Relaxed crystal structures

TlBH4 (F-43m), relaxed in r2SCAN+rVV10:
{"group": "F-43m", "cell": {"a": 6.706}, "sites": [["Tl", "4a", 0, 0, 0], ["B", "4b", 0.5, 0.5, 0.5], ["H", "16e", 0.3942, 0.3942, 0.3942]]}

InBH4 (F-43m), relaxed in r2SCAN+rVV10:
{"group": "F-43m", "cell": {"a": 6.678}, "sites": [["In", "4a", 0, 0, 0], ["B", "4b", 0.5, 0.5, 0.5], ["H", "16e", 0.3936, 0.3936, 0.3936]]}

CsBH4 (F-43m), relaxed in r2SCAN+rVV10:
{"group": "F-43m", "cell": {"a": 7.247}, "sites": [["Cs", "4a", 0, 0, 0], ["B", "4b", 0.5, 0.5, 0.5], ["H", "16e", 0.4022, 0.4022, 0.4022]]}

AlBH4 (F-43m), relaxed in r2SCAN+rVV10:
{"group": "F-43m", "cell": {"a": 6.44}, "sites": [["Al", "4a", 0, 0, 0], ["B", "4b", 0.5, 0.5, 0.5], ["H", "16e", 0.3895, 0.3895, 0.3895]]}

CsBI4 (F-43m), relaxed in r2SCAN+rVV10:
{"group": "F-43m", "cell": {"a": 10.757}, "sites": [["Cs", "4a", 0, 0, 0], ["B", "4b", 0.5, 0.5, 0.5], ["I", "16e", 0.3797, 0.3797, 0.3797]]}

GaBH4 (F-43m), relaxed in r2SCAN+rVV10:
{"group": "F-43m", "cell": {"a": 6.35}, "sites": [["Ga", "4a", 0, 0, 0], ["B", "4b", 0.5, 0.5, 0.5], ["H", "16e", 0.3882, 0.3882, 0.3882]]}
